Relaxed structures from a DFT study of PH3 adsorbed on Si(111), with one Cl on each top Si atom

They can include metastable forms and reference structures, such as a clean host or a free molecule. Learned potentials proposed many of the starting structures, and made any amorphous part.

A slab (Cl9H12PSi54), relaxed in r2SCAN+rVV10 with the first 27 atoms held:
76
Lattice="11.531 0 0 -5.7655 9.9862 0 0 0 28" pbc="T T F"
H 1.921 1.11 5
H 5.765 1.11 5
H 9.609 1.11 5
H 0 4.439 5
H 3.843 4.439 5
H 7.687 4.439 5
H -1.922 7.767 5
H 1.921 7.767 5
H 5.765 7.767 5
Si 1.922 1.11 6.495
Si 5.766 1.11 6.495
Si 9.609 1.11 6.495
Si 0 4.438 6.495
Si 3.844 4.438 6.495
Si 7.687 4.438 6.495
Si -1.922 7.767 6.495
Si 1.922 7.767 6.495
Si 5.766 7.767 6.495
Si 0 0 7.28
Si 3.844 0 7.28
Si 7.687 0 7.28
Si -1.922 3.329 7.28
Si 1.922 3.329 7.28
Si 5.766 3.329 7.28
Si -3.844 6.657 7.28
Si 0 6.657 7.28
Si 3.844 6.657 7.28
Si 0 0 9.628
Si 3.844 0 9.628
Si 7.688 0 9.628
Si -1.921 3.328 9.628
Si 1.922 3.329 9.628
Si 5.766 3.329 9.628
Si -3.843 6.657 9.628
Si 0.001 6.657 9.628
Si 3.844 6.657 9.628
Si 0.001 2.219 10.414
Si 3.845 2.22 10.413
Si 7.688 2.219 10.414
Si -1.921 5.547 10.414
Si 1.923 5.548 10.415
Si 5.766 5.548 10.415
Si -3.843 8.877 10.413
Si 0.001 8.876 10.413
Si 3.844 8.876 10.415
Si 0.001 2.219 12.769
Si 3.845 2.22 12.766
Si 7.689 2.22 12.768
Si -1.921 5.547 12.768
Si 1.923 5.548 12.771
Si 5.766 5.548 12.77
Si -3.843 8.877 12.767
Si 0.001 8.878 12.768
Si 3.844 8.876 12.771
Si 1.925 1.11 13.537
Si 5.767 1.111 13.536
Si 9.611 1.11 13.539
Si 0.002 4.438 13.539
Si 3.845 4.438 13.541
Si 7.689 4.438 13.54
Si -1.921 7.766 13.533
Si 1.922 7.767 13.54
Si 5.767 7.767 13.539
Cl 1.931 1.111 15.599
Cl 5.764 1.116 15.598
Cl 9.613 1.109 15.601
Cl 0.002 4.436 15.601
Cl 3.847 4.434 15.602
Cl 7.691 4.437 15.601
Cl -1.921 7.767 15.596
Cl 1.917 7.77 15.603
Cl 5.771 7.769 15.602
H -0.808 9.195 18.243
H -2.858 9.347 18.222
P 3.99 0.126 18.728
H -1.833 9.492 20.004

A slab (Cl9H12PSi54), relaxed in r2SCAN+rVV10 with the first 27 atoms held:
76
Lattice="11.531 0 0 -5.7655 9.9862 0 0 0 28" pbc="T T F"
H 1.921 1.11 5
H 5.765 1.11 5
H 9.609 1.11 5
H 0 4.439 5
H 3.843 4.439 5
H 7.687 4.439 5
H -1.922 7.767 5
H 1.921 7.767 5
H 5.765 7.767 5
Si 1.922 1.11 6.495
Si 5.766 1.11 6.495
Si 9.609 1.11 6.495
Si 0 4.438 6.495
Si 3.844 4.438 6.495
Si 7.687 4.438 6.495
Si -1.922 7.767 6.495
Si 1.922 7.767 6.495
Si 5.766 7.767 6.495
Si 0 0 7.28
Si 3.844 0 7.28
Si 7.687 0 7.28
Si -1.922 3.329 7.28
Si 1.922 3.329 7.28
Si 5.766 3.329 7.28
Si -3.844 6.657 7.28
Si 0 6.657 7.28
Si 3.844 6.657 7.28
Si 0 0 9.628
Si 3.844 0 9.628
Si 7.688 0 9.628
Si -1.921 3.329 9.628
Si 1.922 3.329 9.628
Si 5.766 3.329 9.628
Si -3.843 6.658 9.628
Si 0.001 6.657 9.628
Si 3.844 6.658 9.628
Si 0.001 2.219 10.416
Si 3.844 2.219 10.414
Si 7.688 2.219 10.414
Si -1.921 5.548 10.414
Si 1.923 5.547 10.416
Si 5.766 5.548 10.414
Si -3.843 8.876 10.415
Si 0.001 8.875 10.414
Si 3.844 8.877 10.416
Si 0 2.219 12.771
Si 3.844 2.219 12.769
Si 7.688 2.219 12.768
Si -1.92 5.548 12.768
Si 1.923 5.547 12.771
Si 5.767 5.548 12.768
Si -3.843 8.876 12.771
Si 0.001 8.874 12.768
Si 3.845 8.876 12.772
Si 1.923 1.109 13.541
Si 5.766 1.108 13.534
Si 9.609 1.11 13.541
Si 0.001 4.438 13.541
Si 3.846 4.438 13.539
Si 7.689 4.439 13.537
Si -1.921 7.766 13.541
Si 1.923 7.766 13.541
Si 5.767 7.766 13.542
Cl 1.925 1.109 15.603
Cl 5.768 1.107 15.597
Cl 9.604 1.114 15.604
Cl 0 4.438 15.603
Cl 3.853 4.438 15.602
Cl 7.69 4.447 15.599
Cl -1.919 7.766 15.602
Cl 1.923 7.767 15.603
Cl 5.768 7.763 15.603
H 5.369 3.013 18.095
H 7.265 2.226 18.225
P 6.568 3.329 18.785
H 6.185 2.599 19.941

A slab (Cl9H12PSi54), relaxed in r2SCAN+rVV10 with the first 27 atoms held:
76
Lattice="11.531 0 0 -5.7655 9.9862 0 0 0 28" pbc="T T F"
H 1.921 1.11 5
H 5.765 1.11 5
H 9.609 1.11 5
H 0 4.439 5
H 3.843 4.439 5
H 7.687 4.439 5
H -1.922 7.767 5
H 1.921 7.767 5
H 5.765 7.767 5
Si 1.922 1.11 6.495
Si 5.766 1.11 6.495
Si 9.609 1.11 6.495
Si 0 4.438 6.495
Si 3.844 4.438 6.495
Si 7.687 4.438 6.495
Si -1.922 7.767 6.495
Si 1.922 7.767 6.495
Si 5.766 7.767 6.495
Si 0 0 7.28
Si 3.844 0 7.28
Si 7.687 0 7.28
Si -1.922 3.329 7.28
Si 1.922 3.329 7.28
Si 5.766 3.329 7.28
Si -3.844 6.657 7.28
Si 0 6.657 7.28
Si 3.844 6.657 7.28
Si 0 0 9.628
Si 3.844 0 9.628
Si 7.688 0 9.629
Si -1.922 3.328 9.628
Si 1.922 3.329 9.628
Si 5.766 3.329 9.629
Si -3.843 6.657 9.628
Si 0.001 6.657 9.629
Si 3.844 6.657 9.629
Si 0.001 2.219 10.414
Si 3.845 2.219 10.414
Si 7.688 2.218 10.416
Si -1.921 5.546 10.414
Si 1.923 5.547 10.416
Si 5.766 5.548 10.417
Si -3.843 8.876 10.414
Si 0.002 8.876 10.414
Si 3.845 8.876 10.416
Si 0 2.219 12.769
Si 3.844 2.22 12.769
Si 7.688 2.218 12.772
Si -1.921 5.545 12.768
Si 1.923 5.547 12.771
Si 5.766 5.548 12.773
Si -3.842 8.877 12.768
Si 0.002 8.876 12.769
Si 3.845 8.876 12.772
Si 1.922 1.11 13.538
Si 5.764 1.109 13.54
Si 9.61 1.109 13.542
Si 0.002 4.437 13.541
Si 3.845 4.438 13.542
Si 7.689 4.438 13.542
Si -1.92 7.765 13.534
Si 1.923 7.766 13.542
Si 5.769 7.768 13.543
Cl 1.922 1.112 15.6
Cl 5.757 1.106 15.603
Cl 9.613 1.108 15.604
Cl 0.002 4.435 15.603
Cl 3.846 4.435 15.604
Cl 7.69 4.438 15.604
Cl -1.917 7.762 15.597
Cl 1.924 7.767 15.604
Cl 5.778 7.774 15.606
H -1.661 9.618 18.15
H -3.385 8.502 18.299
P -2.932 9.764 18.765
H -2.482 9.233 20.002
